Relaxed structures: Fm-3m SrS(100) on Pnnm FeAs2(010)

5 cells of SrS(100) on 6 of FeAs2(010), with [001] along [101]; the film is strained by +2.1% and −2.8% in the plane and +0.3% along its normal. The learned potential PET-MAD placed the film on the substrate, for up to three pairs of terminations. DFT then relaxed up to 6 Å on each side of the interface, with the rest of the substrate held and the rest of the film rigid, and the same atoms of each slab alone.

The interface (96 As, 48 Fe, 30 S and 30 Sr atoms), relaxed in r2SCAN+rVV10:
204
Lattice="2.8636 5.2411 0 -14.3178 5.2411 0 0 0 53.76" pbc="T T F"
As -11.451 4.291 6.6
As -8.588 4.291 6.6
As -5.724 4.291 6.6
As -2.861 4.291 6.6
As 0.003 4.291 6.6
As -11.451 9.532 6.6
Fe -7.16 2.688 7.558
Fe -4.296 2.688 7.558
Fe -1.433 2.688 7.558
Fe 1.431 2.688 7.558
Fe -10.023 7.929 7.558
Fe -7.16 7.929 7.558
As 0.005 0.962 8.243
As -11.449 6.203 8.243
As -8.586 6.203 8.243
As -5.722 6.203 8.243
As -2.859 6.203 8.243
As 0.005 6.203 8.243
As -7.157 3.563 9.63
As -4.294 3.563 9.63
As -1.43 3.563 9.63
As 1.433 3.563 9.63
As -10.021 8.804 9.63
As -7.157 8.804 9.63
Fe 0.003 0.005 10.419
Fe -11.451 5.246 10.419
Fe -8.588 5.246 10.419
Fe -5.724 5.246 10.419
Fe -2.861 5.246 10.419
Fe 0.003 5.246 10.419
As -4.293 1.667 11.235
As -1.43 1.667 11.235
As -12.884 6.908 11.235
As -10.021 6.908 11.235
As -7.157 6.908 11.235
As -4.293 6.908 11.235
As -11.454 4.306 12.556
As -8.591 4.306 12.556
As -5.727 4.306 12.556
As -2.864 4.306 12.556
As 0 4.306 12.556
As -11.454 9.547 12.556
Fe -7.159 2.621 13.374
Fe -4.295 2.621 13.374
Fe -1.432 2.621 13.374
Fe 1.432 2.621 13.374
Fe -10.023 7.862 13.374
Fe -7.159 7.862 13.374
As 0 0.935 14.192
As -11.454 6.177 14.192
As -8.591 6.177 14.192
As -5.727 6.177 14.192
As -2.864 6.177 14.192
As 0 6.177 14.192
As -7.159 3.556 15.532
As -4.295 3.556 15.532
As -1.432 3.556 15.532
As 1.432 3.556 15.532
As -10.022 8.797 15.532
As -7.159 8.797 15.532
Fe 0 0 16.35
Fe -11.454 5.241 16.35
Fe -8.591 5.241 16.35
Fe -5.727 5.241 16.35
Fe -2.864 5.241 16.35
Fe 0 5.241 16.35
As -4.295 1.685 17.168
As -1.432 1.685 17.168
As -12.886 6.926 17.168
As -10.023 6.926 17.168
As -7.159 6.926 17.168
As -4.295 6.926 17.168
As -11.454 4.306 18.508
As -8.591 4.306 18.508
As -5.727 4.306 18.508
As -2.864 4.306 18.508
As 0 4.306 18.508
As -11.454 9.547 18.508
Fe -7.159 2.621 19.326
Fe -4.295 2.621 19.326
Fe -1.432 2.621 19.326
Fe 1.432 2.621 19.326
Fe -10.023 7.862 19.326
Fe -7.159 7.862 19.326
As 0 0.935 20.144
As -11.454 6.177 20.144
As -8.591 6.177 20.144
As -5.727 6.177 20.144
As -2.864 6.177 20.144
As 0 6.177 20.144
As -7.159 3.556 21.484
As -4.295 3.556 21.484
As -1.432 3.556 21.484
As 1.432 3.556 21.484
As -10.022 8.797 21.484
As -7.159 8.797 21.484
Fe 0 0 22.302
Fe -11.454 5.241 22.302
Fe -8.591 5.241 22.302
Fe -5.727 5.241 22.302
Fe -2.864 5.241 22.302
Fe 0 5.241 22.302
As -4.295 1.685 23.12
As -1.432 1.685 23.12
As -12.886 6.926 23.12
As -10.023 6.926 23.12
As -7.159 6.926 23.12
As -4.295 6.926 23.12
As -11.457 4.29 24.453
As -8.591 4.294 24.452
As -5.724 4.296 24.461
As -2.862 4.291 24.46
As -0.005 4.284 24.457
As -11.456 9.53 24.459
Fe -7.157 2.627 25.275
Fe -4.297 2.617 25.296
Fe -1.441 2.606 25.284
Fe -12.889 7.852 25.279
Fe -10.022 7.856 25.279
Fe -7.157 7.859 25.273
As -0.002 0.932 26.078
As -11.452 6.175 26.069
As -8.592 6.18 26.068
As -5.727 6.191 26.075
As -2.871 6.183 26.074
As -0.004 6.167 26.074
As -1.449 3.524 27.477
As 1.428 3.532 27.461
As -7.16 3.561 27.456
As -4.296 3.607 27.473
As -10.024 8.771 27.475
As -7.158 8.785 27.45
Fe -0.005 0.041 28.142
Fe -0.028 5.242 28.116
Fe -11.446 5.277 28.122
Fe -8.594 5.288 28.131
Fe -2.87 5.282 28.133
Fe -5.722 5.326 28.163
As -1.474 1.59 29.111
As -1.446 6.79 29.098
As -12.887 6.87 29.088
As -10.026 6.886 29.141
As -7.175 6.915 29.113
As -4.268 6.931 29.15
S -4.296 1.917 32.111
Sr -6.943 3.389 32.101
Sr -2.853 4.522 32.121
S -9.459 4.97 32.065
Sr -11.996 6.686 32.133
Sr -8.079 7.638 32.1
S -10.59 9.326 32.11
S -0.267 3.054 32.177
Sr 1.2 5.624 32.154
S -5.476 5.955 32.167
Sr -4.306 1.902 35.126
Sr -0.276 2.973 35.119
S -6.896 3.43 35.106
S -2.87 4.52 35.104
Sr -9.461 5.023 35.084
S 1.144 5.603 35.131
Sr -5.471 6.058 35.108
S -12.015 6.634 35.121
S -8.039 7.649 35.104
Sr -10.593 9.26 35.099
S -4.304 1.899 38.12
S -0.295 2.947 38.12
Sr -6.881 3.471 38.12
Sr -2.872 4.519 38.12
S -9.458 5.043 38.12
Sr 1.137 5.567 38.12
S -5.449 6.091 38.12
Sr -12.035 6.615 38.12
Sr -8.026 7.664 38.12
S -10.604 9.236 38.12
Sr -4.304 1.899 41.143
Sr -0.295 2.947 41.143
S -6.881 3.471 41.143
S -2.872 4.519 41.143
Sr -9.458 5.043 41.143
S 1.137 5.567 41.143
Sr -5.449 6.091 41.143
S -12.035 6.615 41.143
S -8.026 7.664 41.143
Sr -10.604 9.236 41.143
S -4.3 1.902 44.15
S -0.291 2.95 44.15
Sr -6.876 3.473 44.166
Sr -2.867 4.521 44.166
S -9.455 5.046 44.15
Sr 1.142 5.569 44.166
S -5.446 6.095 44.15
Sr -12.03 6.617 44.166
Sr -8.021 7.665 44.166
S -10.6 9.239 44.15
Sr -4.299 1.898 47.109
Sr -0.29 2.947 47.109
Sr -9.453 5.043 47.109
Sr -5.444 6.091 47.109
Sr -10.599 9.236 47.109
S -6.876 3.471 47.157
S -2.867 4.52 47.157
S 1.142 5.568 47.157
S -12.031 6.616 47.157
S -8.022 7.664 47.157

The strained slab of Fm-3m SrS(100) alone (30 S and 30 Sr atoms), relaxed in r2SCAN+rVV10:
60
Lattice="2.8636 5.2411 0 -14.3178 5.2411 0 0 0 28.8" pbc="T T F"
S -4.308 1.901 6.874
S -0.298 2.949 6.872
Sr -6.884 3.473 6.924
Sr -2.875 4.52 6.924
S -9.462 5.044 6.873
Sr 1.133 5.569 6.924
S -5.453 6.095 6.872
Sr -12.039 6.616 6.922
Sr -8.03 7.665 6.923
S -10.608 9.236 6.874
Sr -4.31 1.901 9.867
Sr -0.301 2.949 9.867
S -6.888 3.474 9.883
S -2.88 4.522 9.885
Sr -9.464 5.045 9.866
S 1.13 5.571 9.884
Sr -5.455 6.093 9.866
S -12.043 6.619 9.884
S -8.035 7.668 9.883
Sr -10.61 9.237 9.866
S -4.312 1.902 12.891
S -0.303 2.95 12.891
Sr -6.889 3.474 12.891
Sr -2.881 4.522 12.891
S -9.467 5.047 12.891
Sr 1.128 5.571 12.891
S -5.458 6.095 12.891
Sr -12.044 6.619 12.891
Sr -8.035 7.667 12.891
S -10.612 9.24 12.891
Sr -4.312 1.902 15.914
Sr -0.303 2.95 15.914
S -6.889 3.474 15.914
S -2.881 4.522 15.914
Sr -9.467 5.047 15.914
S 1.128 5.571 15.914
Sr -5.458 6.095 15.914
S -12.044 6.619 15.914
S -8.035 7.667 15.914
Sr -10.612 9.24 15.914
S -4.309 1.905 18.921
S -0.3 2.953 18.921
Sr -6.885 3.476 18.937
Sr -2.876 4.524 18.937
S -9.463 5.05 18.921
Sr 1.133 5.572 18.937
S -5.454 6.098 18.921
Sr -12.039 6.621 18.937
Sr -8.03 7.669 18.937
S -10.609 9.243 18.921
Sr -4.307 1.902 21.88
Sr -0.298 2.95 21.88
S -6.885 3.475 21.928
S -2.876 4.523 21.928
Sr -9.462 5.046 21.88
S 1.133 5.571 21.928
Sr -5.453 6.095 21.88
S -12.039 6.62 21.928
S -8.03 7.668 21.928
Sr -10.607 9.239 21.88
